Relaxed structures from a DFT study of SiH3(NiPr2) adsorbed on bare C54-TiSi2(001)

They can include metastable forms and reference structures, such as a clean host or a free molecule. Learned potentials proposed many of the starting structures, and made any amorphous part.

A slab (6 C, 17 H, 1 N, 65 Si and 32 Ti atoms), relaxed in r2SCAN+rVV10 with the first 48 atoms held:
121
Lattice="12.5473 0 0 -1.763 12.492 0 0 0 27" pbc="T T F"
Si 4.962 0.254 5
Ti 2.242 0.781 5
Si 12.07 1.307 5
Si 9.447 1.816 5
Ti 6.727 2.342 5
Si 4.008 2.869 5
Si 1.384 3.377 5
Ti 11.212 3.904 5
Si 8.493 4.43 5
Si 5.869 4.939 5
Ti 3.15 5.465 5
Si 0.43 5.992 5
Si 10.354 6.5 5
Ti 7.635 7.027 5
Si 4.915 7.553 5
Si 2.292 8.062 5
Ti -0.428 8.588 5
Si 9.4 9.115 5
Si 6.776 9.623 5
Ti 4.057 10.15 5
Si 1.337 10.676 5
Si -1.286 11.184 5
Ti 8.542 11.711 5
Si 5.822 12.238 5
Ti 0 0 7.127
Si 9.828 0.527 7.127
Si 7.204 1.035 7.127
Ti 4.485 1.562 7.127
Si 1.765 2.088 7.127
Si 11.689 2.596 7.127
Ti 8.97 3.123 7.127
Si 6.25 3.65 7.127
Si 3.627 4.158 7.127
Ti 0.907 4.684 7.127
Si 10.735 5.211 7.127
Si 8.112 5.719 7.127
Ti 5.392 6.246 7.127
Si 2.673 6.773 7.127
Si 0.049 7.281 7.127
Ti 9.877 7.808 7.127
Si 7.157 8.334 7.127
Si 4.534 8.842 7.127
Ti 1.815 9.369 7.127
Si -0.905 9.896 7.127
Si 9.019 10.404 7.127
Ti 6.299 10.931 7.127
Si 3.58 11.457 7.127
Si 0.956 11.965 7.127
Si 0.936 1.009 9.248
Ti 2.695 3.117 9.239
Si 0.098 3.586 9.221
Si 9.738 4.28 9.245
Ti 8.079 9.373 9.229
Ti 6.283 -0.001 9.261
Si 3.565 0.581 9.278
Ti 10.757 1.571 9.329
Si 8.088 2.039 9.275
Si 5.432 2.58 9.276
Ti 7.162 4.692 9.286
Si 4.467 5.193 9.27
Si 1.855 5.667 9.349
Si 8.918 6.826 9.34
Si 6.296 7.299 9.262
Ti 3.594 7.818 9.34
Si 0.885 8.315 9.29
Si 10.813 8.815 9.255
Si 5.345 9.924 9.274
Si 2.721 10.449 9.26
Ti 0.033 10.921 9.294
Si 9.843 11.47 9.252
Si 7.229 11.939 9.304
Ti -0.878 6.216 9.389
Si 11.16 3.807 11.065
Si 7.773 3.268 11.297
Si 11.255 0.14 11.354
Si 5.8 1.339 11.365
Si 3.29 1.972 11.423
Ti 0.597 2.275 11.396
Si 6.7 6.128 11.373
Si 4.157 6.319 11.384
Ti 1.495 7.051 11.429
Si 10.896 7.694 11.421
Ti 5.748 8.591 11.381
Si 3.06 9.372 11.398
Si 0.483 9.506 11.406
Ti 10.303 10.155 11.357
Si 7.603 10.573 11.413
Si 4.979 11.174 11.418
Ti 2.202 11.805 11.38
Si -0.529 12.277 11.358
Ti 8.442 0.689 11.473
Ti 5.074 3.907 11.453
Si 2.354 4.333 11.496
Si 8.38 8.202 11.487
Ti 9.209 5.48 11.598
Si -0.595 5.757 12.149
H 6.078 4.162 13.063
H 9.151 5.417 13.433
H 7.761 1.226 13.489
H 9.639 3.004 13.475
Si 7.595 4.764 13.529
H 9.496 0.608 13.606
C 8.694 1.194 14.087
C 9.165 2.627 14.387
H 6.956 5.832 14.36
N 8.051 3.523 14.667
H 5.613 2.296 14.872
H 8.421 0.632 14.983
H 11.068 1.976 15.178
H 5.326 3.981 15.318
C 10.241 2.63 15.47
C 5.793 3.049 15.643
H 10.631 3.639 15.607
C 7.287 3.237 15.895
H 7.666 2.284 16.281
H 9.859 2.27 16.428
H 5.296 2.732 16.562
H 7.152 5.264 16.643
C 7.532 4.296 16.97
H 8.598 4.402 17.173
H 7.025 4.026 17.899

A slab (6 C, 17 H, 1 N, 65 Si and 32 Ti atoms), relaxed in r2SCAN+rVV10 with the first 48 atoms held:
121
Lattice="12.5473 0 0 -1.763 12.492 0 0 0 27" pbc="T T F"
Si 4.962 0.254 5
Ti 2.242 0.781 5
Si 12.07 1.307 5
Si 9.447 1.816 5
Ti 6.727 2.342 5
Si 4.008 2.869 5
Si 1.384 3.377 5
Ti 11.212 3.904 5
Si 8.493 4.43 5
Si 5.869 4.939 5
Ti 3.15 5.465 5
Si 0.43 5.992 5
Si 10.354 6.5 5
Ti 7.635 7.027 5
Si 4.915 7.553 5
Si 2.292 8.062 5
Ti -0.428 8.588 5
Si 9.4 9.115 5
Si 6.776 9.623 5
Ti 4.057 10.15 5
Si 1.337 10.676 5
Si -1.286 11.184 5
Ti 8.542 11.711 5
Si 5.822 12.238 5
Ti 0 0 7.127
Si 9.828 0.527 7.127
Si 7.204 1.035 7.127
Ti 4.485 1.562 7.127
Si 1.765 2.088 7.127
Si 11.689 2.596 7.127
Ti 8.97 3.123 7.127
Si 6.25 3.65 7.127
Si 3.627 4.158 7.127
Ti 0.907 4.684 7.127
Si 10.735 5.211 7.127
Si 8.112 5.719 7.127
Ti 5.392 6.246 7.127
Si 2.673 6.773 7.127
Si 0.049 7.281 7.127
Ti 9.877 7.808 7.127
Si 7.157 8.334 7.127
Si 4.534 8.842 7.127
Ti 1.815 9.369 7.127
Si -0.905 9.896 7.127
Si 9.019 10.404 7.127
Ti 6.299 10.931 7.127
Si 3.58 11.457 7.127
Si 0.956 11.965 7.127
Ti 11.659 6.257 9.241
Ti 8.095 9.361 9.24
Ti 4.509 12.485 9.248
Si 3.544 0.557 9.273
Si 0.92 1.068 9.269
Ti 10.77 1.561 9.34
Si 8.073 2.057 9.256
Si 5.435 2.574 9.341
Ti 2.683 3.134 9.315
Si -0.051 3.711 9.287
Si 9.871 4.186 9.293
Ti 7.176 4.69 9.29
Si 4.488 5.166 9.287
Si 1.865 5.702 9.262
Si 8.917 6.796 9.31
Si 6.296 7.326 9.26
Ti 3.592 7.817 9.304
Si 0.882 8.32 9.254
Si 10.811 8.796 9.288
Si 5.361 9.925 9.297
Si 2.735 10.427 9.255
Ti 0.02 10.936 9.346
Si 9.875 11.42 9.259
Si 7.245 11.91 9.286
Si 4.088 6.365 11.337
Si 11.283 0.039 11.389
Ti 8.582 0.73 11.387
Si 3.455 1.803 11.401
Ti 0.335 2.383 11.382
Si 10.176 2.997 11.408
Si 7.66 3.199 11.357
Si 2.017 4.5 11.389
Si 6.671 6.141 11.354
Ti 1.405 7.024 11.388
Si 8.494 8.134 11.431
Si 3.071 9.273 11.363
Si 0.537 9.451 11.376
Ti 10.38 10.093 11.39
Si 7.652 10.567 11.437
Si 4.964 11.243 11.427
Ti 2.232 11.733 11.38
Si -0.478 12.462 11.403
Si 5.962 1.105 11.538
Si -0.524 5.08 11.471
Ti 9.341 5.485 11.5
Si 11.218 7.451 11.456
Ti 5.775 8.613 11.456
Ti 5.212 3.997 11.581
H 8.48 5.077 13.166
H 5.264 4.074 13.44
Si 6.903 4.601 13.535
H 6.428 8.175 13.517
H 4.779 6.215 13.834
H 4.693 8.594 13.915
H 7.416 3.399 14.263
C 5.617 8.118 14.269
H 9.353 6.624 14.559
C 5.369 6.65 14.645
N 6.588 5.849 14.719
H 8.306 8.035 14.701
H 5.985 8.718 15.106
C 8.687 7.165 15.235
C 7.564 6.256 15.747
H 3.555 7.077 15.738
H 8.813 4.478 15.822
C 4.5 6.551 15.898
H 4.281 5.505 16.116
H 9.287 7.52 16.077
C 8.161 5.057 16.478
H 6.997 6.831 16.487
H 7.377 4.395 16.849
H 4.976 6.995 16.774
H 8.761 5.4 17.323

A slab (6 C, 17 H, 1 N, 65 Si and 32 Ti atoms), relaxed in r2SCAN+rVV10 with the first 48 atoms held:
121
Lattice="12.5473 0 0 -1.763 12.492 0 0 0 27" pbc="T T F"
Si 4.962 0.254 5
Ti 2.242 0.781 5
Si 12.07 1.307 5
Si 9.447 1.816 5
Ti 6.727 2.342 5
Si 4.008 2.869 5
Si 1.384 3.377 5
Ti 11.212 3.904 5
Si 8.493 4.43 5
Si 5.869 4.939 5
Ti 3.15 5.465 5
Si 0.43 5.992 5
Si 10.354 6.5 5
Ti 7.635 7.027 5
Si 4.915 7.553 5
Si 2.292 8.062 5
Ti -0.428 8.588 5
Si 9.4 9.115 5
Si 6.776 9.623 5
Ti 4.057 10.15 5
Si 1.337 10.676 5
Si -1.286 11.184 5
Ti 8.542 11.711 5
Si 5.822 12.238 5
Ti 0 0 7.127
Si 9.828 0.527 7.127
Si 7.204 1.035 7.127
Ti 4.485 1.562 7.127
Si 1.765 2.088 7.127
Si 11.689 2.596 7.127
Ti 8.97 3.123 7.127
Si 6.25 3.65 7.127
Si 3.627 4.158 7.127
Ti 0.907 4.684 7.127
Si 10.735 5.211 7.127
Si 8.112 5.719 7.127
Ti 5.392 6.246 7.127
Si 2.673 6.773 7.127
Si 0.049 7.281 7.127
Ti 9.877 7.808 7.127
Si 7.157 8.334 7.127
Si 4.534 8.842 7.127
Ti 1.815 9.369 7.127
Si -0.905 9.896 7.127
Si 9.019 10.404 7.127
Ti 6.299 10.931 7.127
Si 3.58 11.457 7.127
Si 0.956 11.965 7.127
Ti 2.707 3.11 9.237
Ti -0.884 6.258 9.237
Ti 8.084 9.37 9.249
Ti 4.515 12.487 9.245
Si 3.538 0.572 9.284
Si 0.903 1.101 9.288
Ti 10.75 1.563 9.323
Si 8.071 2.038 9.25
Si 5.433 2.532 9.283
Si -0.017 3.677 9.316
Si 9.877 4.186 9.254
Si 4.482 5.194 9.258
Si 1.846 5.675 9.313
Si 8.933 6.831 9.303
Si 6.299 7.327 9.253
Ti 3.613 7.803 9.339
Si 0.918 8.277 9.279
Si 10.816 8.811 9.272
Si 5.354 9.941 9.287
Si 2.721 10.425 9.261
Si 9.878 11.442 9.265
Si 7.246 11.918 9.284
Ti 7.181 4.684 9.351
Ti 0.025 10.939 9.374
Si 11.255 0.06 11.401
Ti 8.589 0.718 11.387
Si 3.273 1.891 11.427
Si 10.214 3.035 11.351
Si 7.709 3.122 11.379
Ti 5.107 3.889 11.367
Si 2.477 4.317 11.417
Si -0.619 5.009 11.373
Ti 9.283 5.472 11.413
Si 6.649 6.236 11.382
Si 4.142 6.308 11.396
Si 11.087 7.525 11.371
Ti 5.772 8.649 11.392
Si 3.096 9.315 11.394
Si 0.575 9.385 11.404
Ti 10.413 10.126 11.383
Ti 2.181 11.74 11.384
Si -0.532 12.489 11.412
Si 5.842 1.18 11.466
Ti 0.477 2.516 11.534
Ti 1.361 6.891 11.493
Si 8.51 8.195 11.485
Si 7.688 10.55 11.471
Si 4.907 11.316 11.472
H 0.416 3.091 13.338
H 1.389 6.256 13.253
Si 0.853 4.689 13.462
H 9.915 5.881 13.499
H 10.945 3.577 13.837
H 8.78 4.58 14.088
H 2.095 4.403 14.243
C 9.655 5.192 14.328
H 0.216 7.837 14.376
H 11.026 7.581 14.542
C 10.873 4.313 14.644
N -0.41 5.043 14.633
C -0.568 7.529 15.07
H 9.377 5.85 15.155
C -0.293 6.128 15.625
H 1.869 6.363 15.671
H 9.734 2.915 15.841
C 10.646 3.511 15.926
H -0.593 8.255 15.887
H 11.487 2.837 16.095
C 1.051 6.107 16.348
H 11.486 5.928 16.38
H 10.537 4.153 16.803
H 1.254 5.121 16.768
H 1.049 6.841 17.157

A slab (6 C, 17 H, 1 N, 65 Si and 32 Ti atoms), relaxed in r2SCAN+rVV10 with the first 48 atoms held:
121
Lattice="12.5473 0 0 -1.763 12.492 0 0 0 27" pbc="T T F"
Si 4.962 0.254 5
Ti 2.242 0.781 5
Si 12.07 1.307 5
Si 9.447 1.816 5
Ti 6.727 2.342 5
Si 4.008 2.869 5
Si 1.384 3.377 5
Ti 11.212 3.904 5
Si 8.493 4.43 5
Si 5.869 4.939 5
Ti 3.15 5.465 5
Si 0.43 5.992 5
Si 10.354 6.5 5
Ti 7.635 7.027 5
Si 4.915 7.553 5
Si 2.292 8.062 5
Ti -0.428 8.588 5
Si 9.4 9.115 5
Si 6.776 9.623 5
Ti 4.057 10.15 5
Si 1.337 10.676 5
Si -1.286 11.184 5
Ti 8.542 11.711 5
Si 5.822 12.238 5
Ti 0 0 7.127
Si 9.828 0.527 7.127
Si 7.204 1.035 7.127
Ti 4.485 1.562 7.127
Si 1.765 2.088 7.127
Si 11.689 2.596 7.127
Ti 8.97 3.123 7.127
Si 6.25 3.65 7.127
Si 3.627 4.158 7.127
Ti 0.907 4.684 7.127
Si 10.735 5.211 7.127
Si 8.112 5.719 7.127
Ti 5.392 6.246 7.127
Si 2.673 6.773 7.127
Si 0.049 7.281 7.127
Ti 9.877 7.808 7.127
Si 7.157 8.334 7.127
Si 4.534 8.842 7.127
Ti 1.815 9.369 7.127
Si -0.905 9.896 7.127
Si 9.019 10.404 7.127
Ti 6.299 10.931 7.127
Si 3.58 11.457 7.127
Si 0.956 11.965 7.127
Si 4.476 5.209 9.247
Ti 11.649 6.255 9.247
Si 0.895 8.311 9.249
Ti 8.098 9.363 9.243
Ti 6.283 -0.001 9.317
Si 3.555 0.53 9.276
Si 0.894 1.073 9.251
Ti 10.747 1.568 9.339
Si 8.063 2.074 9.263
Si 5.43 2.571 9.256
Ti 2.701 3.121 9.342
Si -0.034 3.705 9.299
Si 9.877 4.197 9.259
Ti 7.181 4.684 9.335
Si 1.829 5.713 9.265
Si 8.931 6.821 9.294
Si 6.319 7.305 9.252
Ti 3.603 7.811 9.315
Si 10.818 8.806 9.307
Si 5.364 9.9 9.264
Si 2.746 10.406 9.276
Ti 0.026 10.931 9.334
Si 9.882 11.415 9.256
Si 7.241 11.903 9.281
Si 11.263 0.057 11.348
Ti 4.979 3.905 11.333
Ti 8.579 0.729 11.361
Si 5.734 1.413 11.418
Ti 0.369 2.369 11.405
Si 10.239 3.084 11.385
Si 7.716 3.176 11.404
Si 2.133 4.528 11.373
Ti 9.351 5.516 11.398
Si 6.656 6.157 11.368
Si 4.125 6.353 11.384
Ti 1.41 7.025 11.402
Ti 5.8 8.588 11.404
Si 3.094 9.255 11.418
Si 0.543 9.427 11.355
Ti 10.39 10.123 11.422
Si 5.059 11.09 11.38
Ti 2.237 11.727 11.4
Si -0.483 12.466 11.356
Si 3.183 1.734 11.538
Si -0.478 5.066 11.472
Si 11.236 7.44 11.469
Si 8.515 8.192 11.465
Si 7.668 10.558 11.457
H 3.058 2.083 13.13
H 2.291 11.412 13.286
Si 3.519 0.428 13.583
H 10.703 11.242 13.581
H 12.315 1.36 13.744
H 1.046 2.644 13.722
H 0.53 10.565 14.069
H 4.596 1.02 14.426
C 0.43 1.983 14.355
N 2.073 0.081 14.484
H 10.883 9.757 14.578
C -1.513 10.839 14.55
C -0.04 11.171 14.782
H -0.195 2.639 14.966
C 1.336 1.11 15.239
H 10.371 11.278 15.3
H 2.903 2.603 15.47
H 0.672 0.574 15.924
C 2.246 1.991 16.093
C 0.398 10.758 16.186
H 1.471 10.913 16.312
H 0.178 9.703 16.363
H 2.871 1.382 16.747
H 1.648 2.667 16.706
H -0.123 11.338 16.953

A slab (64 Si and 32 Ti atoms), relaxed in r2SCAN+rVV10 with the first 48 atoms held:
96
Lattice="12.5473 0 0 -1.763 12.492 0 0 0 23" pbc="T T F"
Si 4.962 0.254 5
Ti 2.242 0.781 5
Si 12.07 1.307 5
Si 9.447 1.816 5
Ti 6.727 2.342 5
Si 4.008 2.869 5
Si 1.384 3.377 5
Ti 11.212 3.904 5
Si 8.493 4.43 5
Si 5.869 4.939 5
Ti 3.15 5.465 5
Si 0.43 5.992 5
Si 10.354 6.5 5
Ti 7.635 7.027 5
Si 4.915 7.553 5
Si 2.292 8.062 5
Ti -0.428 8.588 5
Si 9.4 9.115 5
Si 6.776 9.623 5
Ti 4.057 10.15 5
Si 1.337 10.676 5
Si -1.286 11.184 5
Ti 8.542 11.711 5
Si 5.822 12.238 5
Ti 0 0 7.127
Si 9.828 0.527 7.127
Si 7.204 1.035 7.127
Ti 4.485 1.562 7.127
Si 1.765 2.088 7.127
Si 11.689 2.596 7.127
Ti 8.97 3.123 7.127
Si 6.25 3.65 7.127
Si 3.627 4.158 7.127
Ti 0.907 4.684 7.127
Si 10.735 5.211 7.127
Si 8.112 5.719 7.127
Ti 5.392 6.246 7.127
Si 2.673 6.773 7.127
Si 0.049 7.281 7.127
Ti 9.877 7.808 7.127
Si 7.157 8.334 7.127
Si 4.534 8.842 7.127
Ti 1.815 9.369 7.127
Si -0.905 9.896 7.127
Si 9.019 10.404 7.127
Ti 6.299 10.931 7.127
Si 3.58 11.457 7.127
Si 0.956 11.965 7.127
Si 0.911 1.042 9.245
Ti 2.717 3.111 9.247
Si 0.089 3.604 9.235
Si 9.773 4.261 9.21
Si 4.498 5.176 9.249
Si 10.801 8.828 9.249
Ti 8.06 9.392 9.232
Ti 4.52 12.49 9.245
Si 3.552 0.577 9.268
Ti 10.729 1.595 9.348
Si 8.035 2.06 9.285
Si 5.458 2.531 9.286
Si 1.849 5.649 9.339
Si 8.914 6.868 9.289
Si 6.291 7.316 9.265
Ti 3.594 7.811 9.342
Si 0.897 8.301 9.274
Si 5.334 9.946 9.293
Si 2.708 10.445 9.254
Ti 0.019 10.925 9.325
Si 9.836 11.487 9.256
Si 7.223 11.945 9.297
Ti 7.193 4.686 9.366
Ti 11.663 6.218 9.38
Si 11.068 3.708 11.12
Ti 5.145 3.873 11.346
Ti 10.354 10.182 11.349
Si 11.208 0.127 11.377
Ti 8.417 0.654 11.441
Si 3.342 1.956 11.43
Ti 0.612 2.347 11.392
Si 8.34 3.231 11.371
Ti 9.365 5.622 11.422
Si 4.117 6.245 11.38
Si 6.62 6.204 11.386
Ti 1.481 7.004 11.402
Si 11.064 7.735 11.413
Ti 5.748 8.636 11.389
Si 0.547 9.443 11.401
Si 3.078 9.371 11.392
Si 7.65 10.573 11.446
Ti 2.113 11.769 11.363
Si -0.591 12.367 11.355
Si 5.783 1.188 11.471
Si 2.449 4.281 11.542
Si 8.465 8.224 11.462
Si 4.811 11.28 11.473
Si -0.603 5.682 12.117

A slab (6 C, 17 H, 1 N, 65 Si and 32 Ti atoms), relaxed in rev-vdW-DF2 with the first 48 atoms held:
121
Lattice="12.6175 0 0 -1.7729 12.5619 0 0 0 27.1512" pbc="T T F"
Si 4.99 0.255 5.028
Ti 2.255 0.785 5.028
Si 12.138 1.314 5.028
Si 9.5 1.826 5.028
Ti 6.765 2.355 5.028
Si 4.03 2.885 5.028
Si 1.392 3.396 5.028
Ti 11.275 3.926 5.028
Si 8.541 4.455 5.028
Si 5.902 4.967 5.028
Ti 3.168 5.496 5.028
Si 0.432 6.026 5.028
Si 10.412 6.536 5.028
Ti 7.678 7.066 5.028
Si 4.942 7.595 5.028
Si 2.305 8.107 5.028
Ti -0.43 8.636 5.028
Si 9.453 9.166 5.028
Si 6.814 9.677 5.028
Ti 4.08 10.207 5.028
Si 1.344 10.736 5.028
Si -1.293 11.247 5.028
Ti 8.59 11.777 5.028
Si 5.855 12.306 5.028
Ti 0 0 7.167
Si 9.883 0.53 7.167
Si 7.244 1.041 7.167
Ti 4.51 1.571 7.167
Si 1.775 2.1 7.167
Si 11.755 2.611 7.167
Ti 9.02 3.141 7.167
Si 6.285 3.67 7.167
Si 3.647 4.181 7.167
Ti 0.912 4.71 7.167
Si 10.795 5.24 7.167
Si 8.157 5.751 7.167
Ti 5.422 6.281 7.167
Si 2.688 6.811 7.167
Si 0.049 7.322 7.167
Ti 9.932 7.852 7.167
Si 7.197 8.381 7.167
Si 4.559 8.892 7.167
Ti 1.825 9.421 7.167
Si -0.91 9.951 7.167
Si 9.069 10.462 7.167
Ti 6.334 10.992 7.167
Si 3.6 11.521 7.167
Si 0.961 12.032 7.167
Si 3.591 0.58 9.327
Si 0.935 1.011 9.299
Si 8.142 2.056 9.326
Si 5.454 2.599 9.324
Ti 2.708 3.139 9.293
Si 0.092 3.625 9.285
Si 9.797 4.295 9.297
Ti 7.201 4.715 9.334
Si 4.491 5.231 9.322
Si 6.324 7.336 9.311
Si 0.892 8.363 9.338
Si 10.868 8.865 9.305
Ti 8.127 9.426 9.282
Si 5.386 9.974 9.322
Si 2.732 10.497 9.312
Ti 0.035 10.98 9.342
Si 9.906 11.539 9.305
Si 7.262 12.004 9.348
Ti 4.546 12.559 9.317
Ti 10.815 1.58 9.372
Si 1.852 5.705 9.396
Ti 11.732 6.257 9.433
Si 8.975 6.867 9.388
Ti 3.613 7.861 9.385
Si 11.19 3.779 11.16
Si 11.318 0.162 11.42
Si 5.833 1.363 11.43
Ti 0.606 2.282 11.449
Si 7.823 3.299 11.364
Si 6.737 6.144 11.427
Ti 5.798 8.636 11.433
Ti 10.365 10.219 11.41
Ti 2.227 11.859 11.431
Si -0.516 12.335 11.428
Ti 8.485 0.694 11.512
Si 3.301 1.962 11.477
Ti 5.082 3.93 11.494
Si 2.303 4.381 11.548
Si 4.168 6.369 11.456
Ti 1.499 7.099 11.483
Si 10.974 7.742 11.495
Si 3.093 9.401 11.462
Si 0.485 9.569 11.471
Si 7.662 10.648 11.478
Si 5.016 11.215 11.476
Ti 9.277 5.518 11.635
Si 8.438 8.242 11.556
Si -0.574 5.774 12.188
H 6.142 4.206 13.078
H 7.807 1.252 13.535
H 9.7 3.017 13.508
H 9.246 5.484 13.487
Si 7.686 4.816 13.594
H 9.545 0.609 13.664
C 8.743 1.211 14.143
C 9.234 2.644 14.437
H 7.029 5.879 14.433
N 8.132 3.56 14.733
H 5.716 2.26 14.922
H 8.456 0.654 15.049
H 11.157 1.976 15.195
H 5.371 3.953 15.343
C 10.333 2.64 15.504
H 10.736 3.655 15.634
C 5.866 3.033 15.69
C 7.356 3.268 15.96
H 7.758 2.324 16.366
H 9.965 2.28 16.477
H 5.361 2.71 16.613
H 7.157 5.31 16.696
C 7.564 4.346 17.031
H 8.633 4.483 17.244
H 7.054 4.066 17.966

A slab (6 C, 17 H, 1 N, 65 Si and 32 Ti atoms), relaxed in vdW-DF2 with the first 48 atoms held:
121
Lattice="12.8861 0 0 -1.8106 12.8293 0 0 0 27.729" pbc="T T F"
Si 5.096 0.261 5.135
Ti 2.303 0.802 5.135
Si 12.396 1.342 5.135
Si 9.702 1.865 5.135
Ti 6.909 2.405 5.135
Si 4.116 2.946 5.135
Si 1.421 3.468 5.135
Ti 11.515 4.009 5.135
Si 8.722 4.55 5.135
Si 6.028 5.072 5.135
Ti 3.235 5.613 5.135
Si 0.442 6.154 5.135
Si 10.634 6.676 5.135
Ti 7.841 7.217 5.135
Si 5.048 7.757 5.135
Si 2.354 8.28 5.135
Ti -0.44 8.82 5.135
Si 9.654 9.361 5.135
Si 6.959 9.883 5.135
Ti 4.166 10.424 5.135
Si 1.373 10.964 5.135
Si -1.321 11.486 5.135
Ti 8.773 12.027 5.135
Si 5.979 12.568 5.135
Ti 0 0 7.319
Si 10.093 0.541 7.319
Si 7.399 1.063 7.319
Ti 4.606 1.604 7.319
Si 1.813 2.144 7.319
Si 12.005 2.666 7.319
Ti 9.212 3.207 7.319
Si 6.419 3.749 7.319
Si 3.725 4.27 7.319
Ti 0.931 4.811 7.319
Si 11.025 5.352 7.319
Si 8.331 5.873 7.319
Ti 5.538 6.415 7.319
Si 2.745 6.956 7.319
Si 0.05 7.478 7.319
Ti 10.144 8.019 7.319
Si 7.35 8.559 7.319
Si 4.656 9.081 7.319
Ti 1.864 9.622 7.319
Si -0.929 10.163 7.319
Si 9.262 10.685 7.319
Ti 6.469 11.226 7.319
Si 3.677 11.766 7.319
Si 0.982 12.288 7.319
Si 3.659 0.551 9.425
Ti 6.451 0.017 9.529
Si 0.975 0.965 9.52
Ti 11.04 1.62 9.509
Si 8.321 2.137 9.473
Si 5.513 2.678 9.53
Si 0.075 3.719 9.488
Si 10.079 4.335 9.501
Ti 7.366 4.801 9.506
Si 4.573 5.4 9.526
Si 9.148 6.894 9.531
Si 6.517 7.51 9.517
Si 0.986 8.511 9.471
Si 10.996 9.074 9.459
Si 5.462 10.207 9.545
Si 10.108 11.849 9.493
Si 7.386 12.25 9.464
Ti 2.751 3.217 9.557
Si 1.899 5.793 9.554
Ti -0.888 6.407 9.621
Ti 3.678 8.069 9.578
Ti 8.319 9.579 9.578
Si 2.805 10.721 9.572
Ti 0.015 11.152 9.579
Si 11.561 4.016 11.437
Si 11.554 0.237 11.631
Ti 8.7 0.751 11.557
Si 5.913 1.505 11.641
Ti 0.657 2.312 11.604
Si 7.883 3.236 11.583
Si 6.868 6.354 11.633
Ti 1.462 7.188 11.648
Si 10.019 7.863 11.633
Si -0.392 8.953 11.551
Ti 10.405 10.462 11.596
Ti 2.202 12.296 11.625
Ti 5.218 4.096 11.711
Si 4.327 6.595 11.673
Ti 5.912 8.845 11.667
Si 7.729 11.129 11.667
Si 5.113 11.393 11.728
Si -0.644 12.504 11.733
Si 2.35 9.689 11.752
Si 2.396 4.743 11.904
Ti 9.36 5.404 11.868
Si 3.189 2.558 12.185
Si 11.984 6.348 12.384
Si 8.277 9.142 12.769
H 6.146 4.349 13.485
H 9.209 5.334 13.743
H 8.466 1.092 13.923
Si 7.652 4.819 13.971
H 9.841 3.18 14.082
H 10.124 0.796 14.539
H 7.159 6.008 14.715
C 9.165 1.272 14.758
C 9.349 2.795 14.978
H 6.282 1.406 15.081
H 5.254 2.842 15.12
N 8.063 3.536 15.1
H 8.73 0.767 15.624
C 5.951 2.239 15.705
H 11.268 2.574 15.996
C 7.149 3.086 16.202
C 10.308 3.074 16.16
H 10.489 4.147 16.244
H 5.985 4.921 16.522
H 5.404 1.828 16.56
H 7.75 2.444 16.852
H 9.903 2.715 17.109
C 6.658 4.263 17.076
H 7.5 4.859 17.433
H 6.111 3.878 17.94

A slab (6 C, 17 H, 1 N, 65 Si and 32 Ti atoms), relaxed in optB88-vdW with the first 48 atoms held:
121
Lattice="12.6778 0 0 -1.7814 12.6219 0 0 0 27.2808" pbc="T T F"
Si 5.014 0.257 5.052
Ti 2.265 0.789 5.052
Si 12.195 1.321 5.052
Si 9.545 1.835 5.052
Ti 6.797 2.366 5.052
Si 4.05 2.899 5.052
Si 1.398 3.412 5.052
Ti 11.329 3.945 5.052
Si 8.581 4.476 5.052
Si 5.93 4.99 5.052
Ti 3.183 5.522 5.052
Si 0.434 6.054 5.052
Si 10.462 6.568 5.052
Ti 7.714 7.1 5.052
Si 4.966 7.632 5.052
Si 2.316 8.146 5.052
Ti -0.433 8.677 5.052
Si 9.498 9.21 5.052
Si 6.847 9.723 5.052
Ti 4.099 10.256 5.052
Si 1.351 10.787 5.052
Si -1.299 11.3 5.052
Ti 8.631 11.833 5.052
Si 5.883 12.365 5.052
Ti 0 0 7.201
Si 9.93 0.532 7.201
Si 7.279 1.046 7.201
Ti 4.532 1.578 7.201
Si 1.783 2.11 7.201
Si 11.811 2.623 7.201
Ti 9.063 3.156 7.201
Si 6.315 3.688 7.201
Si 3.665 4.201 7.201
Ti 0.916 4.733 7.201
Si 10.847 5.265 7.201
Si 8.196 5.779 7.201
Ti 5.448 6.311 7.201
Si 2.701 6.843 7.201
Si 0.049 7.357 7.201
Ti 9.98 7.889 7.201
Si 7.231 8.421 7.201
Si 4.581 8.934 7.201
Ti 1.834 9.466 7.201
Si -0.914 9.999 7.201
Si 9.113 10.512 7.201
Ti 6.364 11.045 7.201
Si 3.617 11.576 7.201
Si 0.966 12.089 7.201
Si 0.938 1.016 9.338
Ti 2.717 3.157 9.326
Si 0.091 3.641 9.321
Si 9.852 4.315 9.346
Si 6.352 7.369 9.345
Si 10.921 8.898 9.348
Ti 8.165 9.468 9.318
Si 9.949 11.602 9.345
Ti 6.347 0 9.363
Si 3.609 0.6 9.364
Ti 10.864 1.583 9.406
Si 8.189 2.062 9.363
Si 5.478 2.615 9.363
Ti 7.242 4.737 9.373
Si 4.514 5.255 9.361
Si 1.861 5.718 9.445
Si 9.018 6.898 9.434
Ti 3.629 7.901 9.435
Si 0.898 8.395 9.382
Si 5.408 10.024 9.357
Si 2.739 10.55 9.355
Ti 0.035 11.029 9.399
Si 7.294 12.055 9.388
Ti 11.787 6.291 9.476
Si 11.284 3.852 11.213
Si 7.87 3.293 11.401
Ti 10.41 10.271 11.438
Si 11.375 0.169 11.47
Ti 8.518 0.69 11.546
Si 5.842 1.388 11.47
Ti 0.614 2.3 11.479
Ti 5.131 3.96 11.539
Si 6.764 6.188 11.466
Si 4.204 6.385 11.498
Ti 1.537 7.122 11.522
Ti 5.813 8.675 11.459
Si 3.084 9.486 11.527
Si 0.478 9.558 11.523
Si 7.704 10.694 11.528
Si 5.058 11.246 11.525
Ti 2.215 11.936 11.452
Si -0.546 12.409 11.473
Si 3.323 2.035 11.563
Si 2.349 4.37 11.628
Si 10.925 7.775 11.553
Si 8.445 8.304 11.624
Ti 9.289 5.523 11.696
Si -0.597 5.869 12.258
H 6.148 4.226 13.158
H 9.237 5.478 13.543
H 7.858 1.241 13.601
H 9.714 3.036 13.585
Si 7.675 4.822 13.654
H 9.594 0.633 13.75
C 8.782 1.22 14.22
C 9.247 2.664 14.509
H 7.039 5.895 14.483
N 8.127 3.566 14.792
H 5.731 2.226 14.962
H 8.497 0.666 15.125
H 11.175 2.037 15.289
H 5.348 3.906 15.384
C 10.338 2.686 15.586
C 5.858 2.999 15.732
H 10.719 3.706 15.713
C 7.342 3.264 16.014
H 7.757 2.333 16.427
H 9.969 2.327 16.555
H 5.355 2.664 16.648
H 7.095 5.303 16.744
C 7.519 4.351 17.084
H 8.581 4.511 17.302
H 7.011 4.063 18.013
